Relaxed structures: Pnma IrGe(011) on Fm-3m PbSe(110)

2 cells of IrGe(011) on 3 of PbSe(110), with [01-1] along [1-1-2]; the film is strained by +4.6% and −4.3% in the plane and +0.4% along its normal. The learned potential PET-MAD placed the film on the substrate, for up to three pairs of terminations. DFT then relaxed up to 6 Å on each side of the interface, with the rest of the substrate held and the rest of the film rigid, and the same atoms of each slab alone.

The interface (32 Ge, 32 Ir, 33 Pb and 33 Se atoms), relaxed in r2SCAN+rVV10:
130
Lattice="4.3452 6.145 0 -8.6904 6.145 0 0 0 48" pbc="T T F"
Pb 0.002 0.197 6.602
Se -0.003 2.987 6.564
Pb -4.344 6.342 6.602
Pb 0.002 6.342 6.602
Se -4.348 9.132 6.564
Se -0.003 9.132 6.564
Pb -2.175 3.083 8.508
Pb 2.17 3.083 8.508
Se -6.516 6.138 8.532
Se -2.171 6.138 8.532
Se 2.174 6.138 8.532
Pb -2.175 9.228 8.508
Pb 0.001 0.026 10.916
Se 0.002 3.039 10.916
Pb -4.344 6.171 10.916
Pb 0.001 6.171 10.916
Se -4.343 9.184 10.916
Se 0.002 9.185 10.916
Pb -2.173 3.072 12.998
Pb 2.173 3.073 12.998
Se -6.518 6.145 12.998
Se -2.173 6.145 12.998
Se 2.173 6.145 12.998
Pb -2.173 9.217 12.998
Pb 0 0 15.171
Se -4.345 3.072 15.171
Se 0 3.072 15.171
Pb -4.345 6.145 15.171
Pb 0 6.145 15.171
Se -4.345 9.217 15.171
Pb -2.173 3.072 17.343
Pb 2.173 3.073 17.343
Se -6.518 6.145 17.343
Se -2.173 6.145 17.343
Se 2.173 6.145 17.343
Pb -2.173 9.217 17.343
Pb 0 0 19.516
Se -4.345 3.072 19.516
Se 0 3.072 19.516
Pb -4.345 6.145 19.516
Pb 0 6.145 19.516
Se -4.345 9.217 19.516
Pb -2.173 3.072 21.688
Pb 2.173 3.073 21.688
Se -6.518 6.145 21.688
Se -2.173 6.145 21.688
Se 2.173 6.145 21.688
Pb -2.173 9.217 21.688
Pb 0.007 6.182 23.815
Se -0.039 9.24 23.783
Se -0.101 3.082 23.923
Pb -8.578 6.113 23.946
Pb -4.396 6.114 23.933
Se -4.269 9.214 23.991
Pb -2.198 3.021 25.945
Se 2.209 6.157 25.943
Se -2.118 6.202 26.005
Pb -6.529 9.085 26.037
Se -6.49 6.157 26.073
Pb -2.194 9.311 26.191
Pb 0.107 6.009 27.82
Se -0.145 3.114 28.068
Se -4.423 9.352 28.055
Pb 4.282 6.166 28.675
Pb -3.278 5.634 28.899
Se -0.259 9.145 29.046
Ge -1.099 3.002 30.421
Ge -3.905 9.438 30.443
Ge -5.604 6.164 30.467
Ge 0.49 6.367 30.637
Ir 2.791 6.807 31.09
Ir -1.575 9.899 31.069
Ir -1.624 5.282 31.166
Ir -3.456 2.638 31.307
Ir -7.831 5.65 31.309
Ir -5.981 8.391 31.346
Ir -3.512 7.21 31.473
Ir 0.844 4.128 31.571
Ge 0.456 1.748 32.295
Ge 3.162 4.569 32.266
Ge -3.874 4.875 32.302
Ge -1.231 7.671 32.252
Ge 1.975 7.58 33.348
Ge -2.341 10.61 33.359
Ge -0.642 4.803 33.45
Ge -4.989 7.883 33.475
Ir -2.718 3.681 34.262
Ir 1.653 5.28 34.274
Ir -7.065 6.743 34.291
Ir -2.709 8.303 34.292
Ir -0.293 2.496 34.526
Ir -4.632 5.581 34.538
Ir -0.308 7.13 34.499
Ir -4.625 10.223 34.509
Ge 2.001 2.939 35.401
Ge -2.35 5.991 35.411
Ge 3.695 6.343 35.413
Ge -0.665 9.42 35.4
Ge -1.76 3.262 36.515
Ge 0.91 5.985 36.519
Ge -6.105 6.335 36.515
Ge -3.436 9.058 36.519
Ir 0.524 3.686 37.379
Ir -3.821 6.759 37.379
Ir 0.541 8.28 37.374
Ir -3.804 11.352 37.374
Ir -1.414 5.55 37.636
Ir 2.949 7.079 37.634
Ir -5.759 8.623 37.636
Ir -1.396 10.152 37.634
Ge 0.85 1.395 38.529
Ge -3.495 4.467 38.529
Ge 2.625 4.752 38.531
Ge -1.721 7.825 38.531
Ge -0.223 4.423 39.634
Ge -4.568 7.496 39.634
Ge 1.488 7.824 39.631
Ge -2.857 10.897 39.631
Ir -0.571 2.064 40.537
Ir -4.916 5.137 40.537
Ir -0.616 6.707 40.536
Ir -4.961 9.779 40.536
Ir -2.453 3.978 40.682
Ir 1.817 5.575 40.684
Ir -6.798 7.051 40.682
Ir -2.528 8.647 40.684
Ge 1.446 3.222 41.408
Ge 4.148 5.919 41.415
Ge -2.899 6.295 41.408
Ge -0.197 8.991 41.415

The strained slab of Pnma IrGe(011) alone (32 Ge and 32 Ir atoms), relaxed in r2SCAN+rVV10:
64
Lattice="4.3452 6.145 0 -8.6904 6.145 0 0 0 24" pbc="T T F"
Ge -1.122 3.089 6.599
Ge -5.467 6.161 6.599
Ge 0.513 6.541 6.598
Ge -3.832 9.614 6.598
Ir -1.565 5.407 7.266
Ir 2.846 6.896 7.266
Ir -5.91 8.48 7.266
Ir -1.499 9.969 7.266
Ir -3.413 2.696 7.457
Ir 0.907 4.251 7.455
Ir -7.759 5.769 7.457
Ir -3.438 7.323 7.455
Ge 0.565 1.898 8.316
Ge 3.174 4.662 8.319
Ge -3.78 4.971 8.316
Ge -1.172 7.734 8.319
Ge -0.575 4.886 9.432
Ge 2.024 7.654 9.432
Ge -4.92 7.958 9.432
Ge -2.321 10.727 9.432
Ir -2.654 3.786 10.336
Ir 1.681 5.329 10.339
Ir -7 6.859 10.336
Ir -2.664 8.402 10.339
Ir -0.235 2.593 10.556
Ir -4.58 5.665 10.556
Ir -0.251 7.212 10.559
Ir -4.596 10.285 10.559
Ge 2.042 3.023 11.448
Ge -2.303 6.095 11.448
Ge 3.741 6.432 11.446
Ge -0.604 9.505 11.446
Ge -1.686 3.386 12.558
Ge 0.983 6.109 12.562
Ge -6.032 6.458 12.558
Ge -3.362 9.181 12.562
Ir 0.597 3.81 13.421
Ir -3.748 6.883 13.421
Ir 0.615 8.403 13.417
Ir -3.731 11.476 13.417
Ir -1.322 1.058 13.677
Ir -5.668 4.13 13.677
Ir -1.34 5.674 13.679
Ir -5.685 8.746 13.679
Ge 0.924 1.519 14.572
Ge -3.422 4.591 14.572
Ge 2.698 4.876 14.574
Ge -1.647 7.948 14.574
Ge -0.149 4.547 15.677
Ge -4.494 7.619 15.677
Ge 1.562 7.948 15.674
Ge -2.783 11.02 15.674
Ir -0.498 2.188 16.58
Ir -4.843 5.261 16.58
Ir -0.542 6.83 16.579
Ir -4.888 9.903 16.579
Ir -2.379 4.102 16.725
Ir 1.891 5.699 16.727
Ir -6.724 7.174 16.725
Ir -2.454 8.771 16.727
Ge 1.52 3.346 17.451
Ge 4.222 6.042 17.458
Ge -2.825 6.419 17.451
Ge -0.123 9.115 17.458
